Relaxed point defects in La3Bi2Ga3O12 (I41/acd)

Each is one defect in a periodic cell, named by the atoms that it adds and removes. Nearby atoms may have rearranged, and its site needn't be the most stable one. Unless it was free, the lattice is the bulk crystal's, which may come from another functional.

One Ga vacancy (Bi8Ga11La12O48, net moment 1 μB), relaxed in r2SCAN:
79
Lattice="6.6627 6.6627 -6.6379 13.3254 13.3254 0 0 -13.3254 13.2759" pbc="T T T"
O 12.054 10.727 -3.923
O 18.671 16.109 -3.873
Bi 8.303 6.652 -3.572
Ga 14.839 13.293 -3.532
O 13.597 12.366 -2.463
O 15.752 14.476 -2.536
O 6.418 5.706 -2.39
La 6.663 3.331 -1.766
La 13.325 9.994 -1.742
O 4.228 3.949 -1.019
O 10.944 9.335 -1.021
O 15.706 10.653 -1.021
O 8.704 7.082 -0.469
O 17.947 12.906 -0.469
La 13.686 13.482 -0.362
Ga 9.899 8.391 0.186
Ga 16.752 11.597 0.186
Bi 3.81 1.502 0.282
O 6.048 2.012 0.341
O 7.277 4.651 0.341
Bi 9.516 5.16 0.282
O 13.979 8.739 0.353
O 12.671 11.249 0.353
O 2.333 -0.364 0.896
O 10.992 7.027 0.896
O 17.634 10.428 1.311
Ga 6.663 3.331 1.535
Ga 13.325 9.994 1.612
O 6.52 -0.653 1.977
O 13.542 6.138 1.962
O 4.009 1.287 2.402
O 9.317 5.375 2.402
O 16.09 7.815 2.448
O 7.934 2.599 2.715
O 14.643 10.542 2.765
Bi 8.228 0.304 2.96
Ga 5.149 0.033 3.106
Bi 11.685 6.673 3.066
Ga 14.829 6.684 3.18
O 12.018 4.585 3.485
La 3.459 -3.304 3.587
La 10.218 3.264 3.628
O 7.708 -2.389 3.897
O 18.943 9.051 3.897
O 4.236 -1.15 4.102
O 6.391 0.959 4.175
O 13.57 7.62 4.248
O 11.117 1.146 4.396
O 15.534 5.517 4.396
Ga 6.663 -3.331 5.12
O 2.435 -3.949 5.619
O 13.007 2.764 6.08
O 13.644 3.899 6.08
O 8.732 -0.36 6.165
La 12.99 0.277 6.173
La 13.661 6.385 6.173
O 17.919 7.022 6.165
La 6.303 -0.156 6.276
O 7.561 -4.327 6.372
O 5.764 -2.336 6.372
Ga 3.41 -4.981 6.798
Ga 9.916 -1.682 6.798
Bi 9.472 1.514 6.966
Bi 17.179 5.149 6.966
O 2.186 -6.274 7.466
O 11.14 -0.389 7.466
O 15.679 2.897 7.949
O 4.214 -4.048 8.13
O 9.112 -2.615 8.13
La 6.663 -3.331 8.418
O 6.446 -6.138 8.6
O 13.468 0.653 8.615
La 13.325 3.331 8.566
O 3.898 -7.815 9.086
Bi 11.76 -0.304 9.598
Ga 5.159 -6.684 9.817
O 7.97 -4.585 10.123
La 3.204 -10.021 10.225
La 9.77 -3.264 10.266
